Relaxed crystal structures

EuCu2Sb2 (P4/nmm), relaxed in r2SCAN:
{"group": "P4/nmm", "origin": 2, "cell": {"a": 4.53, "c": 10.635}, "sites": [["Eu", "2c", 0.25, 0.25, 0.2377], ["Cu", "2a", 0.75, 0.25, 0], ["Cu", "2c", 0.25, 0.25, 0.6321], ["Sb", "2b", 0.75, 0.25, 0.5], ["Sb", "2c", 0.25, 0.25, 0.8699]]}

SrPt2Si2 (P4/nmm), no spin, relaxed in r2SCAN:
{"group": "P4/nmm", "origin": 2, "cell": {"a": 4.297, "c": 9.926}, "sites": [["Sr", "2c", 0.25, 0.25, 0.2548], ["Pt", "2a", 0.75, 0.25, 0], ["Pt", "2c", 0.25, 0.25, 0.622], ["Si", "2b", 0.75, 0.25, 0.5], ["Si", "2c", 0.25, 0.25, 0.8736]]}

EuOCl (P4/nmm), relaxed in r2SCAN:
{"group": "P4/nmm", "origin": 2, "cell": {"a": 3.929, "c": 6.917}, "sites": [["Eu", "2c", 0.25, 0.25, 0.1735], ["O", "2a", 0.75, 0.25, 0], ["Cl", "2c", 0.25, 0.25, 0.6328]]}

EuClF (P4/nmm), relaxed in r2SCAN:
{"group": "P4/nmm", "origin": 2, "cell": {"a": 4.086, "c": 6.978}, "sites": [["Eu", "2c", 0.25, 0.25, 0.2054], ["F", "2a", 0.75, 0.25, 0], ["Cl", "2c", 0.25, 0.25, 0.6454]]}

EuYN2 (P4/nmm), relaxed in r2SCAN:
{"group": "P4/nmm", "origin": 2, "cell": {"a": 3.516, "c": 9.908}, "sites": [["Eu", "2c", 0.25, 0.25, 0.1273], ["Y", "2c", 0.25, 0.25, 0.6221], ["N", "2c", 0.25, 0.25, 0.3794], ["N", "2c", 0.25, 0.25, 0.8706]]}

EuLuN2 (P4/nmm), relaxed in r2SCAN:
{"group": "P4/nmm", "origin": 2, "cell": {"a": 3.447, "c": 9.855}, "sites": [["Eu", "2c", 0.25, 0.25, 0.1317], ["Lu", "2c", 0.25, 0.25, 0.6184], ["N", "2c", 0.25, 0.25, 0.3837], ["N", "2c", 0.25, 0.25, 0.8617]]}

EuYON (P4/nmm), relaxed in r2SCAN:
{"group": "P4/nmm", "origin": 2, "cell": {"a": 3.501, "c": 9.976}, "sites": [["Eu", "2c", 0.25, 0.25, 0.1293], ["Y", "2c", 0.25, 0.25, 0.6192], ["N", "2c", 0.25, 0.25, 0.3805], ["O", "2c", 0.25, 0.25, 0.8653]]}

EuGdN2 (P4/nmm), relaxed in r2SCAN:
{"group": "P4/nmm", "origin": 2, "cell": {"a": 3.545, "c": 9.976}, "sites": [["Eu", "2c", 0.25, 0.25, 0.1257], ["Gd", "2c", 0.25, 0.25, 0.6239], ["N", "2c", 0.25, 0.25, 0.3783], ["N", "2c", 0.25, 0.25, 0.872]]}

EuIr2Si2 (P4/nmm), relaxed in r2SCAN:
{"group": "P4/nmm", "origin": 2, "cell": {"a": 4.155, "c": 9.919}, "sites": [["Eu", "2c", 0.25, 0.25, 0.2533], ["Ir", "2a", 0.75, 0.25, 0], ["Ir", "2c", 0.25, 0.25, 0.6261], ["Si", "2b", 0.75, 0.25, 0.5], ["Si", "2c", 0.25, 0.25, 0.8737]]}
